Relaxed point defects in ZnGeN2 (I-42d)

Each is one defect in a periodic cell, named by the atoms that it adds and removes. Nearby atoms may have rearranged, and its site needn't be the most stable one. Unless it was free, the lattice is the bulk crystal's, which may come from another functional.

One interstitial N atom (Ge20N41Zn20, charge +2, atomic moments summing to 0.8 μB), loosely relaxed in r2SCAN:
81
Lattice="-4.5519 0 8.7426 -9.1039 4.5519 0 -6.8279 -6.8279 -4.3713" pbc="T T T"
N -6.386 -5.688 -3.274
N -12.594 -3.448 -3.305
N -14.289 -1.146 -3.283
Zn -11.313 -4.589 -2.165
Ge -9.13 -2.223 -2.173
Zn -11.361 0.003 -2.18
Ge -13.459 -2.474 -2.027
Zn -7.118 -4.336 -1.921
N -14.797 -3.303 -1.098
N -10.223 -3.277 -1.081
N -5.7 -3.273 -1.093
N -12.468 -1.283 -1.061
N -3.426 -1.282 -1.092
N -7.962 -1.249 -1.089
N -10.239 1.269 -1.091
N -7.997 -5.846 -1.041
Ge -15.922 -2.289 0.017
Ge -11.326 -2.28 0.048
Ge -6.819 -2.226 0.019
Zn -13.654 -0.006 -0.022
Zn -9.088 0.028 0.011
Zn -4.542 0.01 0
Ge -11.421 2.228 -0.007
Ge -6.821 2.252 -0.007
Zn -9.125 -4.542 0.06
N -10.363 -5.704 1.111
N -12.37 -3.414 1.098
N -7.81 -3.404 1.085
N -14.893 -1.15 1.067
N -10.349 -1.121 1.109
N -5.801 -1.118 1.102
N -12.406 1.108 1.093
N -7.816 1.146 1.102
N -3.254 1.131 1.087
N -10.413 3.361 1.099
Ge -15.868 0.012 2.137
Ge -11.374 -4.561 2.173
Zn -18.193 -2.291 2.179
Zn -13.636 -2.278 2.19
Zn -4.542 -2.271 2.184
Zn -9.074 -2.237 2.164
Ge -11.381 -0.003 2.195
Ge -6.808 0.013 2.192
Ge -2.282 -0.017 2.187
Zn -9.108 2.249 2.17
N -12.551 -5.545 3.235
N -17.014 -1.003 3.227
N -14.788 -3.546 3.269
N -10.242 -3.541 3.275
N -12.515 -1.011 3.28
N -7.949 -0.996 3.28
N -3.405 -1.011 3.284
N -14.781 1.011 3.272
N -10.244 1.007 3.274
N -5.67 1.013 3.288
Ge -8.908 -4.374 4.203
Zn -6.779 -2.237 4.348
Ge -13.664 -4.541 4.37
Zn -15.891 -2.263 4.359
Zn -11.382 -2.259 4.381
Ge -13.646 0.004 4.363
Ge -9.109 0.001 4.358
Ge -4.536 -0.005 4.376
Zn -6.814 2.239 4.409
Zn -11.368 2.267 4.373
N -12.69 -3.365 5.458
N -8.064 -3.383 5.48
N -14.672 -1.112 5.458
N -10.109 -1.136 5.453
N -5.542 -1.132 5.476
N -12.636 1.13 5.453
N -8.106 1.133 5.456
N -10.099 3.407 5.465
Zn -11.372 0.004 6.55
Zn -6.876 -0.026 6.516
Ge -13.65 2.241 6.534
Ge -9.12 -2.257 6.552
Ge -9.1 2.271 6.556
N -10.235 1.27 7.643
N -12.515 3.273 7.647
Zn -4.828 -0.219 8.489

One interstitial Ge atom (Ge21N40Zn20, charge +4), loosely relaxed in r2SCAN:
81
Lattice="-4.5519 0 8.7426 -9.1039 4.5519 0 -6.8279 -6.8279 -4.3713" pbc="T T T"
N -12.655 -3.443 -3.323
N -14.683 -1.15 -3.321
Ge -13.646 -2.275 -2.279
Zn -11.362 -4.575 -2.247
Zn -6.817 -4.53 -2.238
Ge -9.113 -2.294 -2.225
Zn -11.41 -0.042 -2.233
N -14.933 -3.361 -1.241
N -10.268 -3.295 -1.15
N -8 -5.786 -1.145
N -5.697 -3.299 -1.119
N -12.576 -1.317 -1.122
N -7.971 -1.291 -1.133
N -3.43 -1.271 -1.143
N -10.271 1.237 -1.119
Ge -11.397 -2.303 -0.055
Zn -9.154 -0.089 -0.107
Ge -11.444 2.225 -0.088
Ge -6.819 2.302 -0.076
Zn -13.52 -4.59 -0.012
Zn -9.153 -4.525 -0.029
Ge -6.848 -2.303 -0.043
Ge -15.983 -2.101 -0.004
Zn -13.666 -0.003 -0.05
Zn -4.552 -0.043 -0.01
N -10.407 -5.691 1.043
N -7.841 -3.443 1.046
N -10.398 -1.161 1.04
N -5.853 -1.14 1.036
N -3.26 1.091 1.04
N -7.879 1.161 1.04
N -12.405 -3.41 1.067
N -14.901 -1.129 1.081
N -12.414 1.143 1.054
N -10.35 3.342 1.055
Ge -9.108 2.244 1.899
Zn -9.129 -2.327 2.107
Zn -4.597 -2.294 2.135
Ge -11.431 -0.035 2.09
Ge -11.391 -4.552 2.156
Zn -13.642 -2.274 2.175
Zn -18.288 -2.213 2.205
Ge -15.947 0.01 2.172
Ge -6.824 -0.05 2.153
Ge -2.291 0.005 2.17
N -10.076 0.966 3.056
N -12.536 -5.565 3.234
N -10.253 -3.555 3.238
N -7.927 -1.102 3.209
N -17.08 -1.016 3.248
N -3.456 -0.992 3.212
N -14.787 0.988 3.245
N -5.711 0.992 3.208
N -14.763 -3.53 3.307
N -12.49 -0.988 3.258
Zn -11.37 -6.781 4.285
Ge -9.115 -4.55 4.332
Zn -11.401 -2.309 4.321
Ge -9.042 -0.221 4.336
Ge -13.67 -0.023 4.338
Ge -4.591 0.007 4.338
Zn -9.288 2.238 4.288
Ge -13.622 -4.564 4.371
Zn -6.805 -2.345 4.358
Zn -15.932 -2.245 4.36
Zn -11.692 2.423 4.497
N -12.643 -3.419 5.439
N -8.111 -3.432 5.437
N -10.137 -1.176 5.428
N -5.571 -1.154 5.423
N -14.663 -1.143 5.439
N -8.138 1.114 5.44
N -12.68 1.104 5.469
N -10.107 3.462 5.516
Ge -9.121 -2.316 6.532
Zn -11.394 -0.038 6.52
Zn -6.801 -0.032 6.549
Ge -13.707 2.254 6.542
Ge -9.083 2.261 6.728
N -10.271 1.223 7.65
N -12.552 3.266 7.614

One interstitial Ge atom (Ge21N40Zn20, charge +2), loosely relaxed in r2SCAN:
81
Lattice="-4.5519 0 8.7426 -9.1039 4.5519 0 -6.8279 -6.8279 -4.3713" pbc="T T T"
Zn -6.909 -6.792 -4.335
N -14.7 -1.136 -3.279
N -12.657 -3.344 -3.212
Zn -6.867 -4.563 -2.204
Ge -9.096 -2.306 -2.196
Zn -11.476 -0.014 -2.206
Zn -11.401 -4.517 -2.148
Ge -13.711 -2.232 -2.143
N -7.583 -1.591 -1.398
N -8.001 -5.802 -1.063
N -5.575 -3.447 -1.085
N -14.842 -3.263 -1.073
N -12.533 -1.278 -1.057
N -3.519 -1.227 -1.089
N -10.236 -3.254 -1.047
N -10.425 1.397 -1.048
Zn -7.168 -0.03 -0.332
Ge -9.54 -0.04 -0.152
Zn -9.147 -4.566 0.027
Zn -13.712 -4.521 0.032
Ge -6.75 -2.517 -0.023
Ge -15.977 -2.263 0.029
Ge -11.439 -2.313 0.021
Zn -4.536 0.05 0.026
Ge -6.858 2.464 0.045
Zn -13.622 -0.07 0.089
Ge -11.534 2.381 0.078
N -5.922 -1.113 1.045
N -10.415 -5.685 1.116
N -12.429 -3.41 1.131
N -7.866 -3.441 1.114
N -14.963 -1.151 1.134
N -7.835 1.213 1.145
N -3.337 1.16 1.129
N -10.449 3.453 1.133
N -10.509 -1.079 1.162
N -12.464 1.181 1.159
Ge -11.425 -4.563 2.207
Zn -13.707 -2.288 2.228
Zn -9.126 -2.266 2.184
Zn -18.249 -2.249 2.199
Zn -4.631 -2.238 2.237
Ge -15.98 -0.03 2.22
Ge -2.328 0.042 2.234
Zn -9.191 2.323 2.223
Ge -6.84 0.023 2.282
Ge -11.492 0.062 2.287
N -12.576 -5.566 3.277
N -14.868 -3.561 3.295
N -10.264 -3.547 3.257
N -17.107 -1.021 3.311
N -12.59 -0.994 3.341
N -7.991 -1.002 3.268
N -3.481 -0.978 3.294
N -14.862 1.019 3.285
N -10.29 1.029 3.324
N -5.713 1.043 3.324
Ge -13.717 -4.571 4.363
Ge -9.146 -4.553 4.373
Zn -15.943 -2.258 4.396
Zn -11.43 -2.333 4.355
Zn -6.876 -2.274 4.387
Ge -13.755 0.018 4.39
Ge -9.101 0.011 4.354
Ge -4.593 0.016 4.412
Zn -11.436 2.337 4.384
N -12.703 -3.462 5.428
N -10.064 -1.203 5.366
N -8.123 -3.42 5.454
N -14.69 -1.127 5.517
N -5.618 -1.128 5.48
N -8.15 1.148 5.48
N -12.75 1.183 5.471
N -10.168 3.427 5.486
Zn -11.392 -0.044 6.103
Ge -9.133 -2.309 6.557
Zn -6.885 0.009 6.565
Ge -13.723 2.328 6.591
Ge -9.166 2.282 6.559
N -10.346 1.316 7.693
N -12.597 3.336 7.677

One interstitial Ge atom (Ge21N40Zn20, charge +3, atomic moments summing to 0.7 μB), loosely relaxed in r2SCAN:
81
Lattice="-4.5519 0 8.7426 -9.1039 4.5519 0 -6.8279 -6.8279 -4.3713" pbc="T T T"
Zn -6.905 -6.789 -4.345
N -14.731 -1.133 -3.255
N -12.716 -3.384 -3.21
Zn -6.898 -4.567 -2.183
Zn -11.441 -4.548 -2.168
Ge -9.21 -2.288 -2.212
Zn -11.479 -0.014 -2.198
Ge -13.728 -2.235 -2.142
N -8.007 -5.811 -1.062
N -14.841 -3.278 -1.072
N -10.299 -3.274 -1.081
N -5.755 -3.311 -1.077
N -3.42 -1.309 -1.096
N -12.571 -1.248 -1.059
N -8.133 -1.277 -0.956
N -10.245 1.219 -1.032
Zn -6.595 -0.119 -0.461
Zn -9.205 -4.591 -0.007
Zn -13.687 -4.517 0.025
Ge -15.976 -2.261 0.021
Ge -11.449 -2.287 -0.007
Zn -13.705 -0.015 0.047
Ge -9.254 -0.011 0.035
Zn -4.281 0.039 0.026
Ge -6.881 2.449 -0.002
Ge -6.911 -2.493 0.092
Ge -11.429 2.278 0.058
N -7.901 1.045 1.003
N -10.451 -5.697 1.101
N -12.416 -3.384 1.123
N -5.913 -1.171 1.088
N -14.979 -1.136 1.12
N -10.402 -1.08 1.097
N -12.437 1.139 1.119
N -10.417 3.418 1.115
N -7.965 -3.504 1.161
N -3.271 1.208 1.153
Ge -11.431 -4.555 2.199
Zn -13.694 -2.255 2.197
Zn -9.167 -2.313 2.241
Zn -4.588 -2.279 2.215
Zn -18.264 -2.246 2.175
Ge -16.015 -0.063 2.233
Ge -2.299 0.022 2.224
Zn -9.168 2.322 2.243
Ge -11.453 0.041 2.25
Ge -6.87 -0.038 2.282
N -12.574 -5.539 3.296
N -10.299 -3.556 3.295
N -14.827 -3.507 3.299
N -17.144 -1.038 3.329
N -12.562 -0.99 3.311
N -8.028 -1.035 3.293
N -3.481 -0.98 3.266
N -14.888 1.018 3.253
N -10.271 1.016 3.309
N -5.753 1.017 3.293
Ge -13.773 0.011 4.332
Zn -11.415 2.356 4.344
Ge -9.171 -4.561 4.398
Ge -13.676 -4.502 4.379
Zn -15.99 -2.282 4.393
Zn -11.426 -2.301 4.358
Zn -6.892 -2.3 4.401
Ge -9.102 0.016 4.381
Ge -4.613 -0.002 4.386
N -10.112 -1.162 5.444
N -12.775 1.213 5.381
N -12.683 -3.373 5.493
N -8.164 -3.416 5.489
N -14.731 -1.11 5.473
N -5.633 -1.145 5.473
N -8.121 1.148 5.482
N -10.16 3.432 5.476
Zn -11.446 0.056 6.012
Ge -9.096 2.336 6.536
Ge -9.157 -2.297 6.589
Zn -6.849 0.02 6.565
Ge -13.709 2.312 6.554
N -12.609 3.331 7.647
N -10.238 1.413 7.696

One interstitial Ge atom (Ge21N40Zn20, charge +1, atomic moments summing to 0.7 μB), loosely relaxed in r2SCAN:
81
Lattice="-4.5519 0 8.7426 -9.1039 4.5519 0 -6.8279 -6.8279 -4.3713" pbc="T T T"
N -14.713 -1.127 -3.288
N -12.612 -3.314 -3.238
Zn -11.543 -0.078 -2.317
Zn -11.39 -4.528 -2.16
Zn -6.867 -4.535 -2.189
Ge -13.731 -2.257 -2.174
Ge -9.128 -2.249 -2.137
N -7.584 -1.521 -1.32
N -10.513 1.442 -1.154
N -7.991 -5.802 -1.067
N -5.576 -3.414 -1.087
N -14.854 -3.283 -1.091
N -12.586 -1.306 -1.07
N -3.531 -1.199 -1.09
N -10.249 -3.303 -1.039
Ge -9.913 -0.23 -0.421
Zn -7.718 -0.002 -0.151
Zn -9.125 -4.563 0.04
Ge -11.482 -2.36 0.005
Ge -6.701 -2.446 0.009
Ge -15.964 -2.266 0.018
Zn -0.069 0.015 0.027
Zn -4.601 0.059 0.017
Ge -6.775 2.432 0.034
Zn -13.631 -0.064 0.072
Ge -11.536 2.39 0.054
N -10.389 -5.68 1.147
N -12.466 -3.449 1.126
N -7.839 -3.418 1.108
N -14.96 -1.149 1.132
N -5.852 -1.125 1.093
N -3.328 1.145 1.119
N -12.447 1.172 1.139
N -10.437 3.436 1.125
N -10.566 -1.153 1.173
N -7.646 1.297 1.249
Ge -11.432 -4.56 2.212
Zn -18.233 -2.264 2.21
Zn -13.691 -2.275 2.228
Zn -9.125 -2.249 2.166
Ge -15.962 -0.009 2.218
Ge -2.313 0.032 2.227
Zn -9.159 2.271 2.169
Zn -4.59 -2.25 2.253
Ge -11.473 0.048 2.268
Ge -6.757 0.019 2.3
N -12.569 -5.559 3.299
N -14.836 -3.56 3.289
N -10.285 -3.523 3.255
N -17.109 -0.997 3.296
N -12.574 -0.988 3.328
N -7.971 -0.992 3.259
N -3.441 -0.988 3.316
N -14.837 1.021 3.299
N -10.274 1.023 3.3
N -5.653 1.037 3.358
Zn -15.927 -2.247 4.349
Ge -9.103 0.004 4.346
Ge -13.702 -4.551 4.394
Ge -9.17 -4.542 4.351
Zn -11.435 -2.294 4.385
Zn -6.858 -2.264 4.387
Ge -13.71 0.02 4.395
Ge -4.546 0.012 4.436
Zn -11.409 2.304 4.399
Zn -6.889 2.281 4.376
N -8.149 -3.404 5.42
N -10.083 -1.171 5.389
N -14.685 -1.142 5.443
N -12.71 -3.418 5.474
N -5.591 -1.12 5.486
N -8.136 1.137 5.464
N -12.71 1.157 5.507
N -10.145 3.427 5.485
Zn -11.291 0.026 6.34
Ge -9.128 -2.288 6.549
Zn -6.872 0.015 6.569
Ge -13.711 2.311 6.597
Ge -9.128 2.285 6.55
N -10.308 1.306 7.655
N -12.568 3.304 7.696

N in place of one Zn atom (Ge20N41Zn19, charge +1, atomic moments summing to 1.6 μB), loosely relaxed in r2SCAN:
80
Lattice="-4.5519 0 8.7426 -9.1039 4.5519 0 -6.8279 -6.8279 -4.3713" pbc="T T T"
N -14.681 -1.422 -3.55
N -12.566 -3.437 -3.24
Zn -6.867 -4.609 -2.248
Ge -13.63 -2.372 -2.17
Ge -9.094 -2.277 -2.184
Zn -11.37 0.007 -2.186
Zn -11.329 -4.593 -2.145
N -7.957 -5.834 -1.115
N -14.801 -3.305 -1.087
N -10.232 -3.275 -1.088
N -5.725 -3.34 -1.146
N -12.544 -1.272 -1.136
N -7.964 -1.272 -1.091
N -3.453 -1.295 -1.105
N -10.245 1.301 -1.071
Zn -9.094 -4.558 -0.01
Ge -15.928 -2.273 -0.006
Ge -11.387 -2.272 -0.014
Ge -6.833 -2.301 -0.02
Zn -13.67 -0.013 -0.019
Zn -9.104 0.002 -0.005
Zn -4.571 -0.007 -0.005
Ge -11.413 2.284 0.018
Ge -6.77 2.271 0.09
N -10.378 -5.69 1.083
N -12.397 -3.399 1.077
N -7.829 -3.421 1.093
N -5.834 -1.154 1.076
N -14.915 -1.144 1.085
N -10.395 -1.125 1.08
N -12.423 1.116 1.077
N -7.834 1.14 1.103
N -3.283 1.118 1.08
N -10.421 3.336 1.145
Zn -18.15 -2.207 2.126
Ge -11.393 -4.551 2.162
Zn -13.648 -2.263 2.201
Zn -9.112 -2.265 2.162
Zn -4.55 -2.27 2.184
Ge -15.889 0.017 2.174
Ge -11.398 0.012 2.186
Ge -6.834 -0.024 2.19
Ge -2.268 -0.024 2.165
Zn -9.126 2.276 2.178
N -12.593 -5.507 3.198
N -14.8 -3.537 3.281
N -10.26 -3.546 3.257
N -17.02 -1.003 3.256
N -12.528 -0.971 3.309
N -7.982 -1.014 3.287
N -3.424 -0.999 3.282
N -14.789 1.028 3.302
N -10.259 1.005 3.287
N -5.703 0.994 3.28
Ge -9.092 -4.559 4.271
N -19.961 -2.302 4.315
Ge -13.667 -4.557 4.373
Zn -15.895 -2.255 4.384
Zn -11.393 -2.268 4.364
Zn -6.854 -2.286 4.38
Ge -9.124 0.001 4.375
Ge -4.559 -0.002 4.367
Ge -13.643 0.054 4.416
Zn -11.389 2.288 4.368
Zn -6.837 2.252 4.39
N -8.155 -3.477 5.461
N -12.652 -3.421 5.451
N -14.639 -1.114 5.481
N -10.128 -1.138 5.466
N -5.584 -1.112 5.48
N -8.123 1.135 5.475
N -10.118 3.424 5.461
N -12.656 1.228 5.552
Ge -9.139 -2.298 6.543
Zn -11.388 0.009 6.57
Zn -6.859 0 6.59
Ge -9.109 2.295 6.556
Ge -13.712 2.364 6.62
N -10.277 1.313 7.645
N -12.489 3.535 7.87

N in place of one Zn atom (Ge20N41Zn19, charge +3), loosely relaxed in r2SCAN:
80
Lattice="-4.5519 0 8.7426 -9.1039 4.5519 0 -6.8279 -6.8279 -4.3713" pbc="T T T"
N -12.659 -3.399 -3.282
N -14.673 -1.111 -3.242
Zn -6.794 -4.551 -2.18
Ge -13.679 -2.255 -2.2
Ge -9.111 -2.257 -2.153
Zn -11.395 -0.041 -2.206
Zn -11.473 -4.502 -2.124
N -7.941 -5.796 -1.058
N -14.798 -3.264 -1.083
N -10.246 -3.293 -1.078
N -5.685 -3.272 -1.074
N -12.526 -1.281 -1.065
N -7.961 -1.27 -1.082
N -3.441 -1.26 -1.103
N -10.214 1.25 -1.111
Ge -11.45 2.172 -0.145
Zn -9.075 -4.511 0.021
Ge -15.916 -2.277 0.044
Ge -11.386 -2.279 0.014
Ge -6.833 -2.279 0.015
Zn -13.666 0 0.001
Zn -9.095 -0.022 0.011
Zn -4.605 -0.013 0.006
N -0.673 0.018 -0.034
Ge -6.849 2.3 0.003
N -10.251 3.769 0.814
N -10.342 -5.734 1.083
N -12.381 -3.468 1.139
N -7.832 -3.411 1.119
N -10.375 -1.151 1.103
N -14.906 -1.136 1.115
N -5.83 -1.142 1.104
N -7.842 1.139 1.084
N -3.355 1.141 1.134
N -12.341 1.194 1.111
Ge -11.218 -4.519 2.117
Zn -18.198 -2.295 2.249
Zn -13.633 -2.266 2.202
Zn -9.094 -2.264 2.198
Zn -4.562 -2.271 2.185
Ge -15.923 -0.001 2.203
Ge -11.356 0.005 2.187
Ge -6.839 -0.008 2.185
Ge -2.344 0.142 2.302
Zn -8.984 2.238 2.26
N -14.753 -3.582 3.265
N -10.248 -3.57 3.324
N -17.056 -1.011 3.289
N -12.504 -0.986 3.27
N -7.972 -1.001 3.288
N -3.386 -1.014 3.27
N -14.781 1.01 3.279
N -10.23 1.05 3.256
N -5.703 0.994 3.288
N -12.442 -5.876 3.608
Zn -6.835 -2.299 4.348
Ge -9.094 -4.596 4.407
Zn -15.932 -2.266 4.385
Zn -11.401 -2.268 4.363
Ge -13.647 0.005 4.37
Ge -9.118 0.003 4.359
Ge -4.564 -0.01 4.363
Zn -11.364 2.278 4.398
Zn -6.832 2.273 4.386
Ge -13.773 -4.479 4.513
N -10.131 -1.126 5.449
N -12.646 -3.418 5.489
N -8.093 -3.412 5.47
N -14.649 -1.144 5.464
N -5.549 -1.145 5.456
N -12.638 1.137 5.455
N -8.1 1.136 5.472
N -10.101 3.417 5.489
Zn -6.937 -0.135 6.403
Ge -9.149 -2.291 6.522
Ge -13.629 2.275 6.543
Zn -11.385 0.007 6.569
Ge -9.119 2.26 6.568
N -12.519 3.277 7.622
N -10.249 1.277 7.669

N in place of one Zn atom (Ge20N41Zn19, charge -1), loosely relaxed in r2SCAN:
80
Lattice="-4.5519 0 8.7426 -9.1039 4.5519 0 -6.8279 -6.8279 -4.3713" pbc="T T T"
N -14.579 -1.141 -3.414
N -12.671 -3.425 -3.269
Zn -11.385 -4.562 -2.173
Zn -6.897 -4.56 -2.174
Ge -9.115 -2.273 -2.187
Zn -11.369 0.006 -2.175
Ge -13.673 -2.335 -2.148
N -7.972 -5.844 -1.11
N -14.817 -3.32 -1.085
N -10.245 -3.28 -1.094
N -5.702 -3.31 -1.137
N -12.53 -1.284 -1.12
N -7.967 -1.274 -1.1
N -3.427 -1.298 -1.081
N -10.247 1.268 -1.084
Zn -9.115 -4.567 -0.001
Ge -15.952 -2.299 -0.001
Ge -11.393 -2.291 0.004
Ge -6.825 -2.285 -0.019
Zn -13.67 -0.024 -0.018
Zn -9.109 0.003 -0.007
Zn -4.534 -0.019 0.007
Ge -6.82 2.239 -0.007
Ge -11.388 2.263 0.028
N -10.383 -5.675 1.096
N -12.376 -3.424 1.098
N -7.828 -3.419 1.072
N -14.928 -1.157 1.072
N -5.823 -1.16 1.087
N -10.387 -1.136 1.076
N -12.432 1.086 1.077
N -7.828 1.116 1.096
N -3.301 1.141 1.11
N -10.466 3.306 1.171
Zn -9.13 2.278 2.138
Zn -18.257 -2.255 2.228
Zn -13.671 -2.315 2.185
Zn -9.103 -2.26 2.153
Zn -4.535 -2.279 2.191
Ge -15.907 0.001 2.156
Ge -11.402 -0.012 2.182
Ge -6.825 -0.014 2.184
Ge -2.277 -0.04 2.154
Ge -11.389 -4.595 2.251
N -12.666 -5.459 3.216
N -17.049 -0.975 3.248
N -14.863 -3.514 3.295
N -10.236 -3.51 3.268
N -12.539 -1.025 3.275
N -7.966 -1.015 3.275
N -3.437 -0.995 3.298
N -14.794 1.004 3.273
N -10.261 0.98 3.28
N -5.702 0.996 3.286
Ge -9.02 -4.451 4.306
N -10.761 -6.309 4.379
Ge -13.707 -4.541 4.369
Zn -15.975 -2.262 4.374
Zn -11.395 -2.278 4.372
Zn -6.788 -2.243 4.375
Ge -13.664 -0.006 4.372
Ge -9.112 -0.006 4.367
Ge -4.557 0.003 4.393
Zn -11.399 2.271 4.372
Zn -6.829 2.252 4.406
N -12.669 -3.416 5.461
N -8.052 -3.378 5.469
N -14.676 -1.143 5.463
N -10.115 -1.149 5.459
N -5.552 -1.13 5.493
N -12.67 1.124 5.464
N -8.113 1.119 5.468
N -10.124 3.41 5.462
Zn -11.379 0.008 6.549
Ge -9.099 -2.272 6.55
Zn -6.813 -0.013 6.62
Ge -13.644 2.29 6.594
Ge -9.121 2.268 6.557
N -12.393 3.183 7.576
N -10.21 1.226 7.661

N in place of one Zn atom (Ge20N41Zn19, charge -3), loosely relaxed in r2SCAN:
80
Lattice="-4.5519 0 8.7426 -9.1039 4.5519 0 -6.8279 -6.8279 -4.3713" pbc="T T T"
N -12.7 -3.442 -3.292
N -14.686 -1.044 -3.198
Zn -6.912 -4.574 -2.203
Zn -11.419 -4.541 -2.151
Ge -13.739 -2.313 -2.219
Ge -9.132 -2.276 -2.178
Zn -11.435 -0.041 -2.189
N -8.006 -5.833 -1.053
N -14.811 -3.334 -1.058
N -10.247 -3.287 -1.073
N -5.713 -3.292 -1.124
N -12.546 -1.341 -1.12
N -7.974 -1.265 -1.104
N -3.438 -1.321 -1.1
N -10.293 1.223 -1.107
Zn -13.646 -0.024 -0.065
Ge -15.958 -2.306 0.013
Ge -11.429 -2.336 0.043
Ge -6.816 -2.263 -0.025
Zn -9.119 0.01 -0.013
Zn -4.511 -0.033 0.008
Ge -6.842 2.2 -0.018
Ge -11.37 2.279 0.008
Zn -13.625 -4.555 0.099
Zn -9.149 -4.577 0.07
N -14.883 -1.16 1.035
N -10.406 -1.111 1.039
N -7.805 -3.401 1.06
N -5.82 -1.142 1.099
N -12.422 1.114 1.063
N -7.834 1.093 1.123
N -3.332 1.143 1.146
N -10.433 3.356 1.141
N -10.371 -5.708 1.189
N -12.326 -3.485 1.172
Zn -9.094 -2.212 2.103
Ge -15.835 0.024 2.114
Zn -13.652 -2.367 2.165
Zn -4.501 -2.242 2.188
Ge -11.416 -0.015 2.163
Ge -6.809 -0.004 2.218
Ge -2.267 -0.017 2.173
Zn -9.123 2.293 2.155
Zn -18.285 -2.281 2.425
Ge -11.307 -4.739 2.537
N -12.836 -5.477 3.168
N -10.209 -3.335 3.236
N -12.555 -1.034 3.244
N -16.901 -0.926 3.218
N -14.747 1.044 3.241
N -14.896 -3.501 3.308
N -7.962 -1.01 3.278
N -3.422 -0.982 3.314
N -10.277 0.979 3.264
N -5.688 0.995 3.326
N -10.27 -5.867 4.017
Ge -9.067 -4.491 4.209
Ge -13.679 -0.031 4.335
Ge -13.747 -4.549 4.375
Zn -16.002 -2.255 4.375
Zn -11.409 -2.261 4.371
Zn -6.811 -2.282 4.357
Ge -9.127 -0.007 4.355
Ge -4.535 0.011 4.446
Zn -11.395 2.277 4.392
N -8.081 -3.417 5.432
N -12.675 1.076 5.416
N -8.138 1.113 5.448
N -12.7 -3.407 5.455
N -5.56 -1.172 5.471
N -14.684 -1.145 5.462
N -10.119 -1.143 5.464
N -10.135 3.407 5.491
Ge -9.11 -2.308 6.525
Zn -11.381 0.012 6.543
Zn -6.847 -0.055 6.564
Ge -13.671 2.207 6.556
Ge -9.123 2.261 6.564
N -12.442 3.014 7.543
N -10.193 1.194 7.668

N in place of one Zn atom (Ge20N41Zn19, charge +2, atomic moments summing to 0.7 μB), loosely relaxed in r2SCAN:
80
Lattice="-4.5519 0 8.7426 -9.1039 4.5519 0 -6.8279 -6.8279 -4.3713" pbc="T T T"
N -12.646 -3.387 -3.255
N -14.645 -1.114 -3.239
Zn -6.796 -4.562 -2.2
Ge -13.672 -2.234 -2.186
Zn -11.395 -0.025 -2.176
Zn -11.45 -4.492 -2.102
Ge -9.115 -2.248 -2.133
N -7.958 -5.797 -1.073
N -14.793 -3.265 -1.081
N -5.7 -3.276 -1.073
N -7.962 -1.253 -1.065
N -3.456 -1.279 -1.119
N -10.211 1.267 -1.096
N -10.243 -3.276 -1.044
N -12.512 -1.286 -1.037
Ge -11.408 2.236 -0.097
Zn -13.65 -4.545 0.024
Zn -9.08 -4.524 0.027
Ge -15.922 -2.259 0.019
Ge -6.834 -2.276 0.019
Zn -13.656 0.012 0.005
Zn -9.105 -0.013 0.028
Zn -4.573 -0.015 0.007
Ge -11.385 -2.29 0.054
Ge -6.778 2.263 0.061
N -10.45 3.804 0.72
N -10.348 -5.735 1.101
N -7.829 -3.407 1.126
N -14.908 -1.134 1.108
N -10.372 -1.147 1.128
N -5.822 -1.138 1.106
N -7.823 1.135 1.103
N -12.336 1.196 1.102
N -12.38 -3.482 1.172
N -3.404 1.19 1.152
Ge -11.287 -4.597 2.189
Zn -18.157 -2.262 2.215
Zn -13.644 -2.27 2.209
Zn -9.108 -2.287 2.218
Zn -4.55 -2.268 2.186
Ge -15.918 0.002 2.201
Ge -11.367 0.013 2.19
Ge -6.823 -0.02 2.206
Ge -2.319 0.139 2.211
Zn -8.962 2.217 2.288
N -3.368 -0.996 3.239
N -14.753 -3.575 3.289
N -10.259 -3.592 3.323
N -17.047 -1.002 3.294
N -12.505 -0.989 3.276
N -7.975 -1.005 3.295
N -14.772 1.012 3.278
N -10.23 1.048 3.26
N -5.704 0.995 3.308
N -12.49 -5.727 3.64
Ge -4.533 -0.009 4.348
Ge -9.095 -4.594 4.418
Zn -15.918 -2.262 4.392
Zn -11.405 -2.282 4.371
Zn -6.831 -2.306 4.351
Ge -13.648 0.001 4.375
Ge -9.124 -0.004 4.368
Zn -11.363 2.296 4.382
Ge -13.749 -4.491 4.534
N -10.137 -1.137 5.449
N -5.53 -1.148 5.435
N -12.657 -3.392 5.519
N -8.086 -3.404 5.471
N -14.652 -1.13 5.48
N -12.629 1.145 5.45
N -8.098 1.132 5.476
N -10.084 3.414 5.478
Zn -6.94 -0.168 6.378
Ge -9.151 -2.299 6.533
Ge -13.655 2.261 6.532
Zn -11.386 0.001 6.563
Ge -9.095 2.271 6.576
N -12.366 3.183 7.535
N -10.24 1.273 7.656
N -5.436 -0.121 8.365
